Relaxed surfaces of PoO2 (Pbca)

Miller indices refer to the conventional cell with roughly a = 5.7 Å, b = 6.0 Å, c = 10.8 Å. A slab's termination, or an adsorbate's site, needn't be the most stable one. Unless it was free, the lattice is the bulk crystal's, which may come from another functional.

A (111) slab (48 O and 24 Po atoms), relaxed in r2SCAN:
72
Lattice="8.1841 0 0 3.982 11.5796 0 0 0 25.7226" pbc="T T F"
O 4.997 5.729 7.328
O 9.662 6.868 7.589
O 6.259 2.903 7.831
Po 3.71 7.386 7.876
Po 7.791 7.502 8.066
O 8.339 9.56 8.077
O 5.438 8.17 8.832
Po 5.582 4.523 8.917
O 7.531 5.416 8.944
O 5.107 11.407 8.919
Po 1.712 4.516 8.976
Po 7.011 1.421 9.106
O 0.996 2.484 9.081
O 11.219 9.184 9.076
O 5.14 0.439 9.177
O 3.445 3.376 9.265
Po 2.671 1.202 9.439
O 3.312 6.183 9.452
Po 9.14 9.988 9.892
O 8.244 7.826 10.031
Po 4.725 9.781 10.172
O 6.593 2.766 10.532
O 7.211 10.696 10.682
O 9.577 4.713 10.937
O 11.268 11.252 10.891
O 5.57 5.397 11.424
O 2.375 1.437 11.481
Po 7.802 6.168 11.66
Po 3.646 6.012 11.92
O 4.27 8.08 11.853
O 5.222 1.02 12.552
Po 5.945 3.088 12.704
O 9.616 6.817 12.694
O 9.098 9.961 12.657
O 5.236 10.484 12.727
Po 7.14 11.356 12.733
Po 1.484 3.133 12.989
O 3.389 4.005 12.995
O 7.193 7.672 13.029
Po 10.863 11.401 13.018
O 7.711 4.528 13.066
O 7.605 1.889 13.171
Po 4.979 8.477 13.802
O 4.355 6.409 13.87
Po 9.007 8.32 14.063
O 2.267 1.472 14.242
O 11.238 9.092 14.299
O 5.541 3.237 14.831
O 7.232 9.776 14.786
O 1.414 3.793 15.041
O 6.234 0.144 15.19
Po 3.899 4.708 15.551
O 8.564 6.663 15.691
Po 7.669 4.5 15.83
Po 1.972 1.707 16.284
O 5.312 8.306 16.27
O 7.687 2.471 16.546
O 5.18 11.113 16.457
O 3.647 0.426 16.642
Po 5.815 1.488 16.617
O 5.589 5.305 16.646
Po 6.912 9.973 16.747
O 3.518 3.081 16.804
O 9.278 9.073 16.779
Po 11.226 9.966 16.806
O 3.187 6.319 16.891
O 8.47 4.929 17.646
Po 9.018 6.987 17.657
Po 4.915 7.103 17.846
O 6.567 0.006 17.891
O 7.147 7.621 18.134
O 3.628 8.76 18.394

A (111) slab (48 O and 24 Po atoms), relaxed in r2SCAN with the first 27 atoms held:
72
Lattice="8.1841 0 0 3.982 11.5796 0 0 0 25.5474" pbc="T T F"
O 7.13 10.582 10.744
O 9.551 4.682 11.035
O 11.24 11.252 10.977
O 5.477 5.352 11.268
O 2.246 1.421 11.621
Po 7.907 6.101 11.73
Po 3.591 6.02 11.945
O 4.237 8.128 11.967
O 9.249 9.866 12.64
O 5.209 1.012 12.706
Po 5.916 3.099 12.783
O 9.609 6.771 12.787
Po 7.025 11.472 12.841
O 3.486 3.966 12.931
O 5.139 10.523 12.908
Po 1.6 3.017 12.998
O 7.618 1.898 13.133
O 7.2 7.718 13.052
Po 10.893 11.39 13.056
O 7.56 4.623 13.199
O 4.388 6.361 13.871
Po 5.034 8.469 13.893
Po 8.902 8.388 14.108
O 2.397 1.488 14.217
O 3.148 9.137 14.571
O 7.258 9.807 14.804
O 5.569 3.237 14.862
O 2.583 1.633 6.826
O 4.983 5.805 7.464
O 9.615 6.859 7.679
O 6.216 2.873 7.895
Po 3.615 7.419 7.983
Po 7.725 7.437 8.194
O 8.191 9.498 8.183
Po 2.667 1.249 8.662
O 4.963 11.325 8.677
O 5.43 8.214 8.881
Po 1.598 4.48 8.985
Po 5.471 4.492 8.979
O 5.138 0.392 9.118
Po 6.995 1.452 9.146
O 9.056 2.541 9.115
O 7.512 5.357 9.141
O 3.382 3.427 9.217
O 11.189 9.18 9.153
O 3.243 6.245 9.608
Po 9.04 10.037 9.937
Po 4.789 9.874 10.054
O 8.254 7.741 10.159
O 6.48 2.736 10.645
O 1.547 3.752 15.217
Po 3.924 4.665 15.41
O 10.269 11.527 15.478
Po 7.776 4.399 15.693
O 8.602 6.537 15.721
Po 2.046 1.755 16.313
O 5.215 11.076 16.402
O 7.756 2.341 16.489
O 5.682 5.31 16.594
Po 11.169 10.006 16.637
O 5.15 8.37 16.716
O 3.704 0.397 16.763
Po 5.896 1.466 16.829
O 3.614 3.042 16.801
Po 6.946 10.011 16.781
O 9.327 9.046 16.876
O 3.239 6.218 17.004
O 8.556 4.756 17.647
Po 9.125 6.725 17.65
Po 5.156 6.772 17.89
O 6.652 0.029 18.043
O 7.197 7.313 18.202

A (102) slab (48 O and 24 Po atoms), relaxed in r2SCAN:
72
Lattice="5.8644 0 0 0 15.7388 0 0 0 24.656" pbc="T T F"
O 0.18 2.627 7.089
O 2.752 10.497 7.089
O 3.026 2.144 7.435
O 5.015 6.95 7.367
O 5.77 10.013 7.435
O 3.782 14.819 7.367
Po 1.9 3.887 7.501
Po 1.032 11.757 7.501
Po 2.078 0.157 7.744
Po 0.854 8.026 7.744
O 1.965 6.16 8.231
O 0.967 14.029 8.231
O 3.762 4.367 8.57
O 5.035 12.236 8.57
Po 4.978 2.459 8.845
Po 3.819 10.329 8.845
O 0.204 0.564 9.172
Po 3.827 6.477 9.152
O 2.728 8.434 9.172
Po 4.97 14.347 9.152
O 0.956 3.625 9.302
O 1.977 11.494 9.302
O 2.974 0.428 9.564
O 5.823 8.297 9.564
O 5.061 3.033 11.211
O 2.788 6.101 11.163
O 3.736 10.902 11.211
O 0.144 13.97 11.163
O 5.74 6.002 11.259
O 3.056 13.871 11.259
Po 0.953 7.864 11.492
Po 1.979 15.733 11.492
Po 0.903 4.151 11.679
Po 2.029 12.02 11.679
O 2.074 2.174 12.174
O 0.858 10.043 12.174
O 3.79 0.315 12.482
O 5.007 8.185 12.482
Po 3.836 6.207 12.977
Po 4.961 14.077 12.977
Po 3.885 2.494 13.164
Po 4.911 10.364 13.164
O 2.808 4.356 13.397
O 2.128 7.326 13.445
O 0.124 12.226 13.397
O 0.804 15.195 13.445
O 5.72 4.257 13.493
O 3.077 12.127 13.493
O 2.89 2.061 15.092
O 0.042 9.931 15.092
O 3.888 6.733 15.354
O 4.909 14.603 15.354
O 5.66 1.925 15.484
Po 0.894 3.881 15.504
O 3.137 9.794 15.484
Po 2.038 11.75 15.504
Po 0.887 0.03 15.811
Po 2.045 7.899 15.811
O 0.83 5.991 16.086
O 2.102 13.861 16.086
O 4.897 4.198 16.425
O 3.899 12.068 16.425
Po 3.786 2.332 16.912
Po 5.01 10.201 16.912
O 2.838 0.345 17.221
Po 4.832 6.471 17.155
O 0.094 8.214 17.221
Po 3.964 14.34 17.155
O 2.083 3.408 17.289
O 0.85 11.278 17.289
O 3.112 7.731 17.567
O 5.685 15.6 17.567

A (110) slab (48 O and 24 Po atoms), relaxed in r2SCAN:
72
Lattice="8.1841 0 0 0 10.833 0 0 0 26.9318" pbc="T T F"
O 0.018 0.501 7.217
O 1.41 8.644 7.669
O 5.039 7.566 7.814
Po 3.673 9.255 7.833
Po 7.739 9.428 7.869
O 2.947 0.356 8.575
O 5.392 10.285 8.562
Po 0.707 1.51 8.945
Po 4.624 1.422 9.232
O 3.041 2.959 9.248
O 6.269 5.068 9.208
O 7.031 2.296 9.355
O 7.475 7.836 9.509
O 0.134 10.448 9.649
Po 1.631 6.875 9.71
Po 5.536 6.935 9.743
O 3.248 8.494 9.662
O 0.938 4.872 10.25
O 3.378 5.814 10.237
Po 6.981 4.027 10.835
Po 2.686 3.878 11.011
O 4.324 0.657 11.127
O 1.114 2.157 11.139
O 5.051 3.174 11.229
O 1.354 7.612 11.564
O 6.489 5.931 11.773
O 5.5 8.685 11.75
Po 7.727 9.299 11.769
Po 3.582 9.412 12.035
O 7.132 0.41 12.453
O 1.335 10.188 12.6
Po 5.08 1.631 12.965
Po 0.699 1.332 13.221
O 7.257 2.933 13.307
O 2.41 5.189 13.33
O 3.193 2.509 13.359
O 3.44 7.926 13.573
O 7.561 8.349 13.625
O 4.224 10.606 13.602
Po 5.935 6.748 13.711
Po 1.553 7.047 13.967
O 5.299 4.771 14.332
O 7.685 5.826 14.479
Po 3.051 3.996 14.897
O 0.145 0.514 15.158
O 1.134 3.269 15.182
Po 7.091 3.882 15.163
O 5.28 2.196 15.367
O 1.583 8.591 15.703
O 2.309 6.074 15.804
O 5.52 7.573 15.793
Po 3.948 9.294 15.921
Po 7.837 9.443 16.097
O 3.256 0.398 16.695
O 5.695 10.288 16.682
Po 1.097 1.518 17.188
Po 5.003 1.459 17.222
O 3.386 3.077 17.269
O 6.5 5.032 17.283
O 7.343 2.42 17.423
O 7.787 7.713 17.577
Po 2.009 6.839 17.699
O 3.592 8.376 17.684
O 0.365 10.484 17.723
Po 5.927 6.926 17.986
O 1.242 4.868 18.369
O 3.686 5.772 18.357
O 1.595 2.15 19.118
Po 2.961 3.838 19.099
Po 7.079 4.012 19.063
O 5.223 3.227 19.263
O 6.616 5.917 19.715
